Relaxed surfaces of PtTh3O4H4 (P4/mmm)

Miller indices refer to the conventional cell with roughly a = 4.0 Å, c = 8.7 Å. A slab's termination, or an adsorbate's site, needn't be the most stable one. Unless it was free, the lattice is the bulk crystal's, which may come from another functional.

A (001) slab (16 H, 16 O, 4 Pt and 12 Th atoms, net moment 1.4 μB), relaxed in r2SCAN:
48
Lattice="3.9788 0 0 0 7.9575 0 0 0 34.04" pbc="T T F"
H 1.96 7.877 7.984
H 3.948 1.589 8.071
H 3.948 6.206 8.073
Pt 3.948 7.877 8.189
H 1.96 3.899 8.468
Th 1.959 1.869 9.625
Th 1.959 5.927 9.625
O 3.948 1.94 10.953
O 1.959 3.898 10.988
O 3.948 5.857 10.953
O 1.959 7.877 11.053
Th 3.948 3.898 12.36
Th 3.949 7.877 12.376
O 3.948 1.903 13.747
O 3.948 5.894 13.747
O 1.958 3.899 13.77
O 1.959 7.877 13.785
Th 1.959 1.911 15.117
Th 1.959 5.887 15.117
H 3.945 3.898 15.35
H 3.951 7.877 15.358
H 3.948 1.906 16.981
H 1.936 3.898 16.979
Pt 3.952 3.899 16.977
H 3.948 5.885 16.982
H 1.982 7.877 16.983
Pt 3.945 7.877 16.985
H 3.945 3.898 18.605
H 3.951 7.877 18.613
Th 1.959 1.908 18.845
Th 1.959 5.889 18.845
O 3.949 1.915 20.215
O 1.959 3.899 20.178
O 3.949 5.882 20.215
O 1.96 7.877 20.193
Th 3.948 3.898 21.587
Th 3.948 7.877 21.603
O 1.959 3.899 22.909
O 3.948 1.879 23.009
O 3.949 5.918 23.01
O 1.959 7.877 22.975
Th 1.959 1.948 24.337
Th 1.959 5.848 24.338
H 1.958 7.877 25.495
Pt 3.948 3.898 25.774
H 3.948 2.228 25.89
H 3.949 5.568 25.892
H 1.958 3.898 25.979

A (001) slab (8 H, 8 O, 2 Pt and 6 Th atoms, net moment 0.7 μB), relaxed in r2SCAN with the first 12 atoms held:
24
Lattice="3.9788 0 0 0 3.9788 0 0 0 33.8094" pbc="T T F"
Th 1.989 1.989 13.306
H 0 0 13.537
Pt 0 0 15.163
H 1.989 0 15.163
H 0 1.989 15.163
H 0 0 16.789
Th 1.989 1.989 17.02
O 1.989 0 18.381
O 0 1.989 18.381
Th 0 0 19.768
O 1.989 0 21.155
O 0 1.989 21.155
Th 1.989 1.989 7.864
O 1.989 0 9.153
O 0 1.989 9.153
Th 0 0 10.565
O 1.989 0 11.931
O 0 1.989 11.931
Th 1.989 1.989 22.55
H 0 0 22.557
Pt 0 0 24.199
H 1.989 0 24.282
H 0 1.989 24.282
H 0 0 25.807
